Relaxed point defects in Zn3Be9As4Te6 (C222)

Each is one defect in a periodic cell, named by the atoms that it adds and removes. Nearby atoms may have rearranged, and its site needn't be the most stable one. Unless it was free, the lattice is the bulk crystal's, which may come from another functional.

One Te vacancy (As16Be36Te23Zn12), relaxed in r2SCAN:
87
Lattice="11.1976 0 0 -16.7964 0 -11.1963 -19.5958 14.0514 5.5982" pbc="T T T"
As -15.509 1.528 -9.674
As -9.972 1.499 -9.744
Be -13.83 2.538 -8.635
Zn -8.366 0.099 -8.464
Be -8.478 2.766 -8.496
Be -11.208 0.002 -8.418
Be -5.601 0.021 -8.388
Be -22.401 5.584 -8.407
Be -16.795 5.308 -8.127
As -6.888 1.594 -7.152
As -12.595 1.512 -7.073
Te -9.805 4.182 -7.009
Te -23.812 7.037 -7.03
Te -18.229 7.023 -7.021
Te -26.621 9.882 -7
Te -21.021 9.885 -6.995
Be -17.038 3.656 -6.619
Zn -8.37 0.071 -5.616
Zn -5.616 0.202 -5.58
Be -11.221 2.773 -5.647
Be -19.623 5.647 -5.593
Be -22.407 8.468 -5.594
Be -16.841 8.452 -5.634
Be -30.789 11.256 -5.589
Be -25.21 11.303 -5.616
Be -13.846 5.829 -5.419
Te -6.933 4.175 -4.362
Te -12.655 4.156 -4.242
Te -9.832 7.039 -4.193
Te -15.44 7.055 -4.196
Te -23.803 9.897 -4.209
Te -18.197 9.864 -4.194
As 1.276 1.513 -4.148
As -20.892 12.537 -4.093
As -26.49 12.572 -4.11
As -4.252 1.475 -4.039
Be -8.374 2.776 -2.92
Be -0.012 0.007 -2.808
Zn 2.776 0.003 -2.839
Be -2.846 2.749 -2.8
Be -11.221 5.593 -2.812
Be -5.637 5.573 -2.838
Be -19.62 8.464 -2.787
Be -14.002 8.488 -2.789
Be -22.425 11.291 -2.762
Be -16.794 11.302 -2.817
Zn -22.425 13.976 -2.81
As -1.324 1.496 -1.491
As 4.255 1.511 -1.518
As -18.233 12.607 -1.507
Te -9.783 4.16 -1.448
Te -4.217 4.192 -1.406
Te -12.61 7.026 -1.407
Te -7.031 7.009 -1.412
Te -21.017 9.864 -1.354
Te -15.427 9.883 -1.388
As -23.923 12.581 -1.447
Zn 0.007 0.021 -0.024
Zn 2.803 0.006 -0.007
Be -0.02 2.765 -0.039
Be 5.569 2.772 -0.046
Be -8.457 5.613 -0.007
Be -2.82 5.613 -0.012
Be -5.618 8.428 -0.015
Be -19.577 11.287 0.005
Be -14.018 11.302 0.002
Zn -22.42 14.039 0.039
Zn -19.618 14.038 -0.041
Be -11.197 8.382 0.062
Te -1.432 4.171 1.361
Te 4.159 4.199 1.372
Te -4.217 7.027 1.397
Te -12.604 9.871 1.38
Te -6.99 9.864 1.385
Te -9.854 6.897 1.516
As -20.865 12.536 1.484
As -15.278 12.593 1.481
Be -8.446 8.451 2.773
Be -2.815 8.467 2.794
Be -16.784 11.309 2.772
Be -11.209 11.282 2.774
Zn -22.427 14.016 2.784
Be -13.959 14.033 2.826
As -12.687 12.497 4.147
As -18.282 12.561 4.109
Zn -14.033 14.031 5.533
Zn -11.216 14.039 5.58
